Relaxed point defects in RbTm5S8 (C2/m)

Each is one defect in a periodic cell, named by the atoms that it adds and removes. Nearby atoms may have rearranged, and its site needn't be the most stable one. Unless it was free, the lattice is the bulk crystal's, which may come from another functional.

P in place of one S atom (PRb4S31Tm20, charge -1), loosely relaxed in r2SCAN+rVV10:
56
Lattice="-9.9627 -5.8512 -0.0743 -7.6066 1.9504 -9.1767 2.3561 -7.8016 -9.1024" pbc="T T T"
S -14.349 -9.74 -15.551
S -10.64 -7.779 -15.073
S -7.649 -5.851 -15.071
Tm -13.164 -7.814 -14.266
Tm -3.171 -5.856 -14.22
Tm -6.434 -7.805 -13.712
Tm -6.428 -3.903 -13.718
Tm -9.678 -9.803 -13.28
Tm -9.652 -5.857 -13.257
S -15.166 -7.796 -12.45
S -12.184 -5.845 -12.45
S -5.198 -9.758 -12.384
S -12.198 -9.733 -12.422
S -2.231 -7.815 -12.351
S -5.208 -5.842 -12.389
S -8.451 -11.707 -11.957
S -8.497 -7.802 -11.979
S -8.491 -3.904 -11.97
Tm -13.126 -7.803 -10.665
Tm -13.212 -3.904 -10.669
Tm -3.16 -9.761 -10.595
Tm -3.24 -5.854 -10.594
Rb -7.205 -9.755 -9.333
S -14.226 -5.869 -9.294
Rb -7.223 -1.951 -9.318
S -10.979 -7.778 -9.157
S -4.235 -7.818 -9.187
S -11.016 -3.914 -9.208
S -4.207 -3.89 -9.17
S -1.012 -9.736 -9.084
S -1.048 -5.865 -9.096
Rb 1.962 -7.803 -8.959
Rb -8.036 -5.856 -9.028
Tm -2.075 -7.813 -7.674
Tm -12.084 -5.807 -7.725
Tm -2.009 -3.881 -7.689
Tm -12.004 -1.985 -7.737
S -6.716 -7.812 -6.377
S -6.713 -3.896 -6.386
S -6.734 -0.009 -6.375
S -9.978 -5.882 -5.997
P -12.967 -3.896 -5.98
S -9.979 -1.926 -5.971
S -3.019 -5.849 -5.912
S -0.044 -3.909 -5.875
S -3.031 -1.979 -5.897
Tm -5.549 -5.855 -5.113
Tm -5.556 -1.943 -5.093
Tm -8.8 -3.895 -4.656
Tm -8.795 -7.798 -4.619
Tm -12.032 -5.792 -4.189
Tm -2.046 -3.888 -4.068
S -7.553 -5.837 -3.322
S -4.579 -3.905 -3.272
S -0.883 -1.939 -2.806
S -6.581 -3.886 -0.097

P in place of one S atom (PRb4S31Tm20, charge +1), loosely relaxed in r2SCAN+rVV10:
56
Lattice="-9.9627 -5.8512 -0.0743 -7.6066 1.9504 -9.1767 2.3561 -7.8016 -9.1024" pbc="T T T"
S -14.266 -9.748 -15.57
S -7.646 -5.893 -15.116
S -10.608 -7.785 -15.039
Tm -13.145 -7.775 -14.278
Tm -3.088 -5.793 -14.207
Tm -6.417 -3.889 -13.8
Tm -6.364 -7.699 -13.7
Tm -9.649 -5.834 -13.271
Tm -9.735 -9.732 -12.903
S -5.261 -9.735 -12.479
S -15.147 -7.841 -12.46
S -12.176 -5.845 -12.451
S -5.151 -5.823 -12.473
S -12.267 -9.743 -12.403
S -2.21 -7.756 -12.437
S -8.389 -7.745 -11.968
S -8.447 -3.914 -12.012
S -8.454 -11.761 -11.816
Tm -3.211 -9.69 -10.697
Tm -13.175 -3.906 -10.688
Tm -13.169 -7.767 -10.639
Tm -3.257 -5.829 -10.567
Rb -7.201 -1.961 -9.354
Rb -7.274 -9.725 -9.232
S -10.937 -7.802 -9.223
S -4.274 -7.805 -9.224
S -14.15 -5.822 -9.195
S -4.231 -3.873 -9.151
S -11.011 -3.819 -9.225
S -1.065 -9.687 -9.14
Rb -7.932 -5.816 -9.051
S -1.077 -5.848 -9.106
Rb 1.996 -7.807 -8.947
Tm -12.183 -1.82 -7.905
Tm -11.908 -5.829 -7.793
Tm -2.122 -7.773 -7.685
Tm -2.017 -3.861 -7.697
S -6.717 -7.807 -6.386
S -6.829 -3.888 -6.368
S -6.72 0.048 -6.384
S -9.96 -5.944 -5.932
S -3.023 -5.836 -5.914
S -0.046 -3.92 -5.911
P -12.549 -3.739 -5.903
S -10.652 -2.617 -5.904
S -3.01 -1.919 -5.908
Tm -5.564 -1.955 -5.173
Tm -5.56 -5.845 -5.14
Tm -8.775 -7.866 -4.616
Tm -8.784 -4.024 -4.492
Tm -11.951 -5.905 -4.085
Tm -2.051 -3.911 -4.074
S -7.538 -5.933 -3.29
S -4.608 -3.871 -3.323
S -0.851 -2.014 -2.759
S -6.672 -3.85 -0.223

P in place of one S atom (PRb4S31Tm20, charge +3), loosely relaxed in r2SCAN+rVV10:
56
Lattice="-9.9627 -5.8512 -0.0743 -7.6066 1.9504 -9.1767 2.3561 -7.8016 -9.1024" pbc="T T T"
Rb -5.548 -5.912 -18.135
S -14.313 -9.779 -15.59
S -10.654 -7.725 -15.064
S -7.673 -5.905 -15.091
Tm -13.216 -7.799 -14.294
Tm -3.296 -5.885 -14.216
Tm -6.431 -3.918 -13.78
Tm -6.439 -7.788 -13.696
Tm -9.654 -5.701 -13.241
Tm -9.915 -9.215 -13.001
S -8.951 -11.653 -12.463
S -12.334 -9.771 -12.487
S -5.319 -9.828 -12.46
S -2.213 -7.772 -12.518
S -15.165 -7.874 -12.432
S -12.183 -5.865 -12.41
S -5.196 -5.887 -12.44
S -8.371 -7.585 -11.881
S -8.432 -3.874 -11.949
Tm -3.316 -9.716 -10.676
Tm -13.211 -7.79 -10.632
Tm -3.185 -5.85 -10.615
Tm -13.213 -3.9 -10.61
S -10.913 -7.87 -9.301
Rb -7.244 -1.989 -9.297
S -4.305 -11.653 -9.199
S -1.084 -9.668 -9.196
S -4.248 -7.77 -9.226
S -0.965 -5.865 -9.175
Rb -7.256 -5.82 -9.21
S -4.199 -3.934 -9.171
S -14.107 -5.849 -9.114
S -11.058 -3.794 -9.081
Rb -7.76 -9.68 -9.023
Tm -11.784 -5.947 -7.859
Tm -12.11 -1.715 -7.892
Tm -2.071 -7.731 -7.719
Tm -1.984 -3.92 -7.736
S -6.712 -7.794 -6.359
S -6.742 -3.959 -6.386
S -6.814 -0.043 -6.4
S -9.925 -6.047 -5.97
S -10.314 -2.264 -5.958
S -3.043 -1.983 -5.997
S -3.024 -5.825 -5.927
S -0.048 -3.925 -5.89
P -11.973 -3.572 -5.401
Tm -5.532 -5.887 -5.052
Tm -5.589 -1.987 -5.149
Tm -8.717 -4.061 -4.687
Tm -8.724 -7.895 -4.572
Tm -12.005 -6.247 -4.232
Tm -2.059 -3.977 -4.065
S -4.607 -3.884 -3.28
S -7.599 -5.881 -3.234
S -0.844 -2.055 -2.73

P in place of one S atom (PRb4S31Tm20, atomic moments summing to 0.6 μB), loosely relaxed in r2SCAN+rVV10:
56
Lattice="-9.9627 -5.8512 -0.0743 -7.6066 1.9504 -9.1767 2.3561 -7.8016 -9.1024" pbc="T T T"
S -14.315 -9.767 -15.546
S -10.634 -7.786 -15.087
S -7.654 -5.853 -15.086
Tm -13.165 -7.801 -14.283
Tm -3.198 -5.849 -14.138
Tm -6.441 -7.805 -13.739
Tm -6.432 -3.895 -13.745
Tm -9.662 -5.84 -13.267
Tm -9.69 -9.717 -13.228
S -15.172 -7.795 -12.465
S -12.194 -5.849 -12.454
S -5.219 -9.751 -12.387
S -12.211 -9.743 -12.425
S -2.248 -7.809 -12.358
S -5.216 -5.85 -12.404
S -8.527 -11.707 -11.983
S -8.485 -7.775 -11.973
S -8.48 -3.907 -11.987
Tm -13.154 -7.808 -10.673
Tm -13.199 -3.907 -10.659
Tm -3.193 -9.759 -10.602
Tm -3.26 -5.856 -10.567
Rb -7.236 -9.757 -9.32
S -14.203 -5.867 -9.256
Rb -7.229 -1.957 -9.321
S -10.97 -7.819 -9.196
S -4.256 -7.823 -9.183
S -10.975 -3.915 -9.237
S -4.228 -3.887 -9.167
S -14.172 -1.943 -9.241
S -1.013 -9.701 -9.126
S -1.06 -5.864 -9.11
Rb 1.973 -7.795 -8.958
Rb -7.996 -5.844 -9.04
Tm -12.01 -5.861 -7.794
Tm -11.941 -1.936 -7.811
Tm -2.086 -7.797 -7.681
Tm -2.022 -3.9 -7.696
S -6.739 -7.805 -6.383
S -6.75 -3.897 -6.375
S -6.715 0.011 -6.36
S -10.037 -5.847 -5.967
P -12.908 -3.89 -6.033
S -3.036 -5.85 -5.911
S -0.049 -3.905 -5.89
S -10.036 -1.973 -5.946
S -3.032 -1.976 -5.913
Tm -5.569 -5.852 -5.112
Tm -5.563 -1.961 -5.101
Tm -8.794 -7.804 -4.628
Tm -8.807 -3.907 -4.608
Tm -12.049 -5.879 -4.141
Tm -2.057 -3.908 -4.079
S -7.567 -5.852 -3.298
S -4.59 -3.905 -3.272
S -0.884 -1.966 -2.799

P in place of one S atom (PRb4S31Tm20, charge +2, atomic moments summing to 0.6 μB), loosely relaxed in r2SCAN+rVV10:
56
Lattice="-9.9627 -5.8512 -0.0743 -7.6066 1.9504 -9.1767 2.3561 -7.8016 -9.1024" pbc="T T T"
S -11.83 -9.756 -18.237
Rb -5.541 -5.945 -18.065
S -14.305 -9.762 -15.545
S -10.677 -7.679 -15.166
S -7.65 -5.842 -15.066
Tm -13.19 -7.775 -14.279
Tm -3.209 -5.848 -14.162
Tm -6.38 -7.76 -13.697
Tm -6.408 -3.894 -13.741
Tm -9.721 -9.26 -13.341
Tm -9.653 -5.73 -13.241
S -9.126 -11.712 -12.778
S -12.168 -9.723 -12.495
S -5.327 -9.844 -12.405
S -2.279 -7.854 -12.406
S -15.146 -7.825 -12.427
S -12.199 -5.821 -12.423
S -5.146 -5.818 -12.391
S -8.421 -7.661 -11.913
S -8.436 -3.905 -11.925
Tm -13.14 -7.805 -10.668
Tm -3.345 -9.765 -10.574
Tm -3.128 -5.86 -10.612
Tm -13.25 -3.895 -10.601
Rb -7.226 -5.84 -9.255
S -1.057 -9.679 -9.199
S -10.927 -7.857 -9.217
S -4.225 -7.744 -9.189
S -14.144 -5.886 -9.174
S -0.91 -5.855 -9.166
S -4.161 -3.933 -9.202
Rb -7.212 -1.976 -9.249
S -11.024 -3.901 -9.115
Rb -7.839 -9.67 -8.973
Tm -11.894 -5.956 -7.808
Tm -11.902 -1.831 -7.833
Tm -2.019 -7.749 -7.727
Tm -1.98 -3.949 -7.71
S -6.743 -3.926 -6.414
S -6.689 0.007 -6.352
S -6.743 -7.772 -6.338
S -10.027 -6.015 -5.961
S -3.103 -2.081 -5.989
S -9.995 -1.817 -6.004
S -3.038 -5.847 -5.914
S -0.042 -3.903 -5.86
P -12.547 -3.912 -5.561
Tm -5.619 -1.992 -5.078
Tm -5.572 -5.845 -5.045
Tm -8.832 -3.919 -4.84
Tm -8.746 -7.83 -4.538
Tm -2.175 -0.504 -4.138
Tm -2.059 -4.019 -4.05
S -7.653 -5.752 -3.268
S -4.606 -3.898 -3.238
S -0.85 -2.089 -2.709
